Relaxed structures: P21/c MoO2(010) on P6422 TaSi2(0001)

3 cells of MoO2(010) on 4 of TaSi2(0001), with [102] along [11-20]; the film is strained by −0.3% and −2.4% in the plane and +1.6% along its normal. The learned potential PET-MAD placed the film on the substrate, for up to three pairs of terminations. DFT then relaxed up to 6 Å on each side of the interface, with the rest of the substrate held and the rest of the film rigid, and the same atoms of each slab alone.

The interface (30 Mo, 60 O, 48 Si and 24 Ta atoms), relaxed in r2SCAN+rVV10:
162
Lattice="9.5344 0 0 -4.7672 8.2571 0 0 0 38.4" pbc="T T F"
Si 3.607 0.728 6.896
Si 8.374 0.728 6.896
Si -1.228 3.403 6.896
Si 3.539 3.403 6.896
Si 1.224 4.857 6.896
Si 5.991 4.857 6.896
Si -3.612 7.532 6.896
Si 1.155 7.532 6.896
Ta 1.193 2.064 7.004
Ta 5.96 2.064 7.004
Ta -1.191 6.193 7.004
Ta 3.577 6.193 7.004
Ta 2.383 0 9.097
Ta 7.15 0 9.097
Si -0.001 1.307 9.1
Si 4.766 1.307 9.1
Si 2.387 2.818 9.1
Si 7.154 2.818 9.1
Ta -0.001 4.128 9.097
Ta 4.766 4.128 9.097
Si -2.385 5.436 9.1
Si 2.382 5.436 9.1
Si 0.003 6.946 9.1
Si 4.77 6.946 9.1
Si 1.14 0.665 11.267
Si 5.907 0.665 11.267
Ta -1.192 2.064 11.263
Ta 3.575 2.064 11.263
Si 1.243 3.466 11.265
Si 6.01 3.466 11.265
Si -1.244 4.794 11.267
Si 3.523 4.794 11.267
Ta -3.576 6.193 11.263
Ta 1.192 6.193 11.263
Si -1.141 7.595 11.265
Si 3.626 7.595 11.265
Si 3.648 0.661 13.445
Ta 5.974 2.07 13.445
Ta -1.188 6.197 13.437
Si -3.631 7.597 13.446
Si 8.374 0.658 13.473
Ta 1.182 2.06 13.453
Si -1.247 3.467 13.466
Si 3.535 3.475 13.452
Si 1.241 4.79 13.452
Si 6.018 4.785 13.458
Ta 3.58 6.192 13.46
Si 1.155 7.598 13.471
Ta 2.395 0.012 15.615
Si 0.004 1.283 15.648
Si 4.785 1.31 15.634
Si 2.396 2.796 15.577
Si -2.4 5.432 15.633
Si 2.4 5.414 15.616
Si 4.792 6.923 15.63
Si -0.025 6.981 15.631
Si 7.151 2.844 15.687
Ta 4.775 4.108 15.675
Ta -0.007 4.158 15.66
Ta 2.378 8.241 15.735
Ta 1.271 6.244 17.689
Si 1.194 0.613 17.82
Ta 3.496 2.04 17.765
Ta -1.058 2.115 17.784
Si 1.335 3.571 17.775
Si 3.46 4.785 17.871
Si -1.2 5.074 17.892
Ta 5.909 6.19 17.869
Si -1.154 7.532 17.925
Si 3.651 7.606 17.901
Si 5.948 0.938 18.034
Si 6.099 3.405 17.98
O 0.47 3.184 19.193
O 3.328 8.011 19.527
O -1.49 5.016 19.571
O 5.567 0.828 19.692
O 3.338 2.355 19.716
O 5.579 6.361 19.786
Mo 3.565 6.01 20.117
Mo 3.572 0.447 20.277
Mo 1.512 1.706 20.306
Mo -1.347 3.182 20.322
Mo 1.44 7.281 20.281
Mo 6.201 4.542 20.424
O -0.331 1.516 21.229
O 4.401 4.282 21.183
O 1.902 5.555 21.193
O -0.309 7.008 21.207
O 1.891 0.026 21.255
O 6.599 2.804 21.334
O 2.01 2.886 21.823
O -0.432 4.141 21.762
O 4.244 6.881 21.837
O 6.828 0.157 21.91
O 4.267 1.33 21.89
O -2.688 5.643 21.926
Mo 8.661 0.355 22.699
Mo 3.874 3.103 22.707
Mo 1.219 4.531 22.745
Mo -0.843 5.855 22.72
Mo 5.93 1.743 22.832
Mo -3.588 7.263 22.789
O 7.771 1.952 23.711
O 3.022 4.714 23.701
O -1.744 7.458 23.703
O 0.777 0.666 23.799
O 5.518 3.425 23.808
O 0.799 6.181 23.791
O 3.159 2.067 24.206
O -1.589 4.81 24.2
O 3.169 7.576 24.224
O 5.407 0.584 24.325
O 0.64 3.333 24.277
O 5.41 6.088 24.305
Mo 3.576 0.389 25.183
Mo -1.192 3.141 25.183
Mo 3.576 5.894 25.183
Mo 1.52 1.739 25.254
Mo 6.287 4.491 25.254
Mo 1.52 7.244 25.254
O -0.289 1.586 26.222
O 4.478 4.338 26.222
O -0.289 7.09 26.222
O 1.966 0.118 26.309
O 6.733 2.871 26.309
O 1.966 5.623 26.309
O 4.331 1.488 26.628
O -0.436 4.24 26.628
O 4.331 6.993 26.628
O 6.859 0.196 26.743
O 2.092 2.948 26.743
O -2.676 5.701 26.743
Mo 8.668 0.364 27.639
Mo 3.9 3.117 27.639
Mo -0.867 5.869 27.639
Mo 5.972 1.791 27.697
Mo 1.205 4.543 27.697
Mo -3.562 7.296 27.697
O 7.772 1.947 28.727
O 3.005 4.699 28.727
O -1.762 7.452 28.727
O 0.765 0.647 28.796
O 5.532 3.4 28.796
O 0.765 6.152 28.796
O 3.179 2.065 29.197
O -1.588 4.817 29.197
O 3.179 7.57 29.197
O 5.45 0.633 29.281
O 0.683 3.385 29.281
O 5.45 6.137 29.281
Mo 3.635 0.337 30.068
Mo -1.132 3.09 30.068
Mo 3.635 5.842 30.068
Mo 1.469 1.703 30.154
Mo 6.237 4.456 30.154
Mo 1.469 7.208 30.154
O -0.115 1.949 31.222
O 4.652 4.702 31.222
O -0.115 7.454 31.222
O 2.553 0.946 31.515
O 7.32 3.699 31.515
O 2.553 6.451 31.515

The strained slab of P21/c MoO2(010) alone (30 Mo and 60 O atoms), relaxed in r2SCAN+rVV10:
90
Lattice="9.5344 0 0 -4.7672 8.2571 0 0 0 25.6" pbc="T T F"
O 2.817 1.291 6.655
O 0.488 2.657 6.667
O -1.949 4.042 6.655
O 5.251 5.402 6.664
O 2.819 6.797 6.656
O 0.486 8.158 6.665
Mo 3.818 0.229 7.92
Mo -0.949 2.982 7.92
Mo 3.818 5.734 7.92
Mo 1.502 1.692 7.992
Mo 6.268 4.443 7.991
Mo 1.501 7.196 7.992
O -0.311 1.22 8.605
O 4.456 3.973 8.607
O -0.312 6.725 8.606
O 6.752 2.644 8.655
O 1.987 5.397 8.655
O -2.781 8.148 8.654
O 4.428 1.278 9.295
O -0.339 4.03 9.295
O 4.428 6.783 9.294
O 6.91 0.054 9.354
O 2.143 2.805 9.355
O -2.624 5.558 9.354
Mo 8.789 0.22 10.322
Mo 4.022 2.972 10.323
Mo -0.745 5.724 10.322
Mo 6.087 1.689 10.37
Mo 1.32 4.441 10.37
Mo -3.447 7.194 10.369
O 7.92 1.874 11.229
O 3.152 4.626 11.229
O -1.615 7.378 11.229
O 0.91 0.595 11.345
O 5.677 3.347 11.345
O 0.91 6.099 11.345
O 5.523 0.497 11.826
O 3.277 1.961 11.751
O 0.756 3.249 11.826
O -1.49 4.713 11.751
O 5.523 6.001 11.825
O 3.277 7.466 11.751
Mo 3.697 0.307 12.76
Mo 1.641 1.657 12.831
Mo -1.071 3.059 12.76
Mo 6.408 4.41 12.831
Mo 3.697 5.812 12.76
Mo 1.641 7.162 12.831
O -0.168 1.504 13.799
O 4.599 4.256 13.799
O -0.168 7.009 13.799
O 2.087 0.036 13.887
O 6.854 2.789 13.887
O 2.087 5.541 13.887
O 4.452 1.406 14.206
O -0.315 4.159 14.206
O 4.452 6.911 14.206
O 6.98 0.114 14.32
O 2.213 2.867 14.32
O -2.554 5.619 14.32
Mo 8.789 0.283 15.216
Mo 4.021 3.035 15.216
Mo -0.746 5.787 15.216
Mo 6.093 1.709 15.275
Mo 1.326 4.462 15.275
Mo -3.441 7.214 15.275
O 7.893 1.865 16.305
O 3.126 4.617 16.305
O -1.641 7.37 16.305
O 0.886 0.565 16.373
O 5.653 3.318 16.373
O 0.886 6.07 16.373
O 3.3 1.983 16.774
O -1.467 4.736 16.774
O 3.3 7.488 16.774
O 5.571 0.551 16.858
O 0.804 3.303 16.858
O 5.571 6.056 16.858
Mo 3.756 0.255 17.645
Mo -1.011 3.008 17.645
Mo 3.757 5.76 17.645
Mo 1.59 1.621 17.731
Mo 6.358 4.374 17.731
Mo 1.59 7.126 17.731
O 0.006 1.867 18.799
O 4.773 4.62 18.799
O 0.006 7.372 18.799
O 2.674 0.864 19.092
O 7.441 3.617 19.092
O 2.674 6.369 19.092
